Relaxed structures from a DFT study of the aqueous equilibrium [Ga(H2O)6]³⁺ + C4H2O4²⁻ ⇌ [Ga(C4H2O4)(H2O)4]⁺ + 2 H2O; ligand, in any protonation state: maleate

They can include metastable forms and fragments. Learned potentials proposed many of the starting structures.

A dissolved species (4 C, 1 Ga, 12 H and 9 O atoms, charge +1, singlet), relaxed in B3LYP-D4 in a continuum of water:
26
pbc="F F F"
Ga 0.814 -0.488 0.594
O -0.677 0.407 -2.668
C -1.708 -0.057 -2.1
O -1.938 -1.282 -1.915
C -2.712 0.961 -1.608
C -2.583 1.635 -0.451
C -1.433 1.391 0.457
O -0.975 0.179 0.44
O -0.944 2.301 1.156
H -3.542 1.189 -2.286
H -3.273 2.437 -0.181
O 0.201 -2.056 -0.49
O 1.299 1.067 1.77
O 1.426 0.42 -1.097
O 0.356 -1.553 2.253
O 2.669 -1.264 0.708
H 0.882 -2.485 -1.036
H -0.585 -1.866 -1.091
H 0.537 1.72 1.677
H 2.125 1.535 1.559
H 0.679 0.452 -1.774
H 1.731 1.335 -0.973
H 0.766 -1.26 3.086
H 0.489 -2.516 2.199
H 3.351 -0.824 0.17
H 3.042 -1.378 1.6

A dissolved species (4 C, 1 Ga, 10 H and 8 O atoms, charge +1, singlet), relaxed in B3LYP-D4 in a continuum of water:
23
pbc="F F F"
Ga 0.369 0.008 0.646
O 0.805 -1.159 -0.802
C 0.302 -1.347 -1.984
O 0.806 -2.15 -2.777
C -0.938 -0.628 -2.421
C -1.329 0.641 -2.217
C -0.648 1.767 -1.5
O 0 1.567 -0.393
O -0.747 2.897 -1.991
H -1.555 -1.238 -3.087
H -2.235 0.971 -2.733
O 0.959 -1.439 1.954
O -1.568 -0.61 0.823
O 2.325 0.592 0.743
O -0.048 1.094 2.323
H 0.317 -1.674 2.647
H 1.22 -2.275 1.529
H -1.801 -1.416 0.329
H -1.877 -0.747 1.736
H 2.733 0.607 1.626
H 2.496 1.465 0.347
H 0.594 1.031 3.052
H -0.178 2.043 2.152

A dissolved species (4 C, 1 Ga, 12 H and 9 O atoms, charge +1, singlet), relaxed in B3LYP-D4 in a continuum of water:
26
pbc="F F F"
Ga -0.999 -0.998 0.684
O 2.938 2.692 0.155
C 2.043 1.929 -0.468
O 0.844 2.027 -0.237
C 2.697 1.036 -1.459
C 2.279 -0.173 -1.868
C 1.053 -0.9 -1.415
O 0.774 -0.849 -0.163
O 0.382 -1.508 -2.272
H 3.626 1.436 -1.873
H 2.855 -0.686 -2.643
O -0.289 0.4 2.048
O -0.733 -2.452 1.81
O -1.698 -2.173 -0.821
O -1.447 0.625 -0.544
O -2.939 -0.754 1.355
H -2.56 -1.904 -1.18
H -3.107 -1.281 2.155
H -0.968 0.785 2.629
H -2.212 1.177 -0.316
H -0.251 -2.191 2.607
H -0.665 1.23 -0.586
H 0.163 1.152 1.621
H -3.252 0.147 1.55
H -1.023 -2.05 -1.556
H 2.488 3.286 0.787

A dissolved species (4 C, 1 Ga, 12 H and 9 O atoms, charge +1, singlet), relaxed in B3LYP-D4 in a continuum of water:
26
pbc="F F F"
Ga -0.239 -1.088 -0.097
O 2.216 2.538 -1.472
C 1.108 2.479 -0.905
O 0.043 2.013 -1.438
C 1.038 3.058 0.487
C 0.903 2.389 1.646
C 0.654 0.933 1.737
O 0.944 0.218 0.692
O 0.145 0.452 2.771
H 1.166 4.146 0.523
H 0.886 2.933 2.593
O 0.477 -0.552 -1.899
O -0.827 -1.706 1.708
O -1.601 -2.342 -0.909
O -1.603 0.409 -0.201
O 1.135 -2.561 -0.076
H -1.272 -3.219 -1.175
H 0.028 -0.953 -2.663
H -0.529 -0.977 2.342
H 1.48 -2.861 -0.935
H -1.132 1.193 -0.633
H -2.416 0.243 -0.706
H -2.113 -1.997 -1.663
H 0.385 0.443 -1.989
H 0.909 -3.359 0.435
H -1.785 -1.832 1.824

A dissolved species with 12 outer waters (4 C, 1 Ga, 36 H and 21 O atoms, charge +1, singlet), relaxed in B3LYP-D4 in a continuum of water:
62
pbc="F F F"
Ga 0.422 0.609 0.61
O -1.679 1.614 -2.424
C -2.472 0.774 -1.918
O -2.38 -0.477 -2.077
C -3.616 1.324 -1.101
C -3.545 1.744 0.173
C -2.294 1.677 0.979
O -1.535 0.651 0.734
O -2.016 2.556 1.81
H -4.556 1.44 -1.653
H -4.404 2.229 0.643
O 0.096 -0.848 -0.711
O 0.648 1.956 2.085
O 0.23 2.163 -0.65
O 0.716 -0.825 1.956
O 2.387 0.629 0.212
H 0.865 -1.267 -1.204
H -0.698 -0.795 -1.285
H -0.249 2.36 2.197
H 1.284 2.694 1.832
H -0.429 2.054 -1.378
H 1.02 2.666 -0.985
H 0.643 -0.574 2.928
H 0.175 -1.664 1.85
H 2.589 0.742 -0.752
H 2.834 -0.218 0.479
O -4.232 -2.195 -1.107
H -4.063 -3.055 -1.52
H -3.588 -1.572 -1.53
O -0.741 -3.025 1.926
H -1.626 -2.663 1.63
H -0.517 -3.75 1.324
O -0.769 -1.727 -3.991
H -1.381 -1.308 -3.343
H -0.332 -2.434 -3.493
O 0.548 0.736 -3.891
H -0.219 1.098 -3.388
H 0.278 -0.199 -4.033
O 2.449 3.419 -1.43
H 2.362 4.138 -2.074
H 2.76 2.629 -1.931
O 2.243 -1.914 -1.781
H 2.697 -2.063 -0.925
H 2.632 -1.083 -2.118
O -0.634 -2.949 4.692
H -0.663 -3.113 3.72
H -0.05 -3.636 5.047
O 2.34 3.846 1.342
H 2.507 3.72 0.382
H 3.206 3.749 1.768
O -2.947 -1.724 1.289
H -3.444 -1.981 0.476
H -2.48 -0.899 1.04
O 2.805 0.896 -2.474
H 1.98 0.839 -3.041
H 3.566 0.802 -3.066
O 3.177 -1.832 0.909
H 3.972 -2.053 1.419
H 2.436 -1.816 1.545
O 0.396 -0.421 4.532
H 1.228 -0.338 5.022
H 0.066 -1.336 4.725

A dissolved species with 12 outer waters (4 C, 1 Ga, 34 H and 20 O atoms, charge +1, singlet), relaxed in B3LYP-D4 in a continuum of water:
59
pbc="F F F"
Ga -0.212 -0.269 -0.265
O 0.536 -0.899 -1.932
C 0.112 -1.109 -3.126
O 0.743 -1.837 -3.918
C -1.15 -0.488 -3.634
C -1.773 0.644 -3.266
C -1.452 1.66 -2.215
O -1.043 1.325 -1.042
O -1.672 2.853 -2.5
H -1.555 -1.016 -4.501
H -2.634 0.949 -3.869
O 0.727 -1.766 0.698
O -1.864 -1.334 -0.508
O 1.521 0.749 -0.036
O -0.907 0.394 1.493
H 0.501 -1.873 1.653
H 0.81 -2.66 0.26
H -1.821 -2.3 -0.768
H -2.685 -1.131 0.025
H 1.738 1.053 0.898
H 1.614 1.569 -0.609
H -0.627 -0.142 2.279
H -0.747 1.36 1.685
O 1.038 -4.027 -0.646
H 1.723 -3.747 -1.321
H 1.393 -4.809 -0.197
O 2.11 -0.057 4.471
H 2.949 -0.54 4.551
H 1.956 0.325 5.35
O -0.426 4.266 -0.507
H -0.554 5.223 -0.584
H -0.991 3.849 -1.207
O -0.416 2.985 1.916
H -0.463 3.493 1.067
H -0.991 3.451 2.541
O 3.689 -0.861 -0.925
H 4.187 -1.105 -0.131
H 2.926 -0.338 -0.593
O 2.066 1.771 2.326
H 1.236 2.29 2.384
H 2.062 1.16 3.094
O 0.043 -1.363 3.276
H 0.778 -0.976 3.811
H -0.508 -1.88 3.883
O 2.77 -3.038 -2.426
H 2.105 -2.616 -3.021
H 3.13 -2.286 -1.9
O -4.053 -0.579 0.779
H -3.888 0.397 0.756
H -4.061 -0.814 1.719
O 1.795 2.948 -1.467
H 1.093 3.546 -1.116
H 2.635 3.388 -1.268
O -1.596 -3.821 -1.338
H -2.111 -4.49 -0.862
H -0.652 -4.009 -1.116
O -3.4 2.081 0.483
H -3.213 2.521 1.327
H -2.519 1.93 0.088
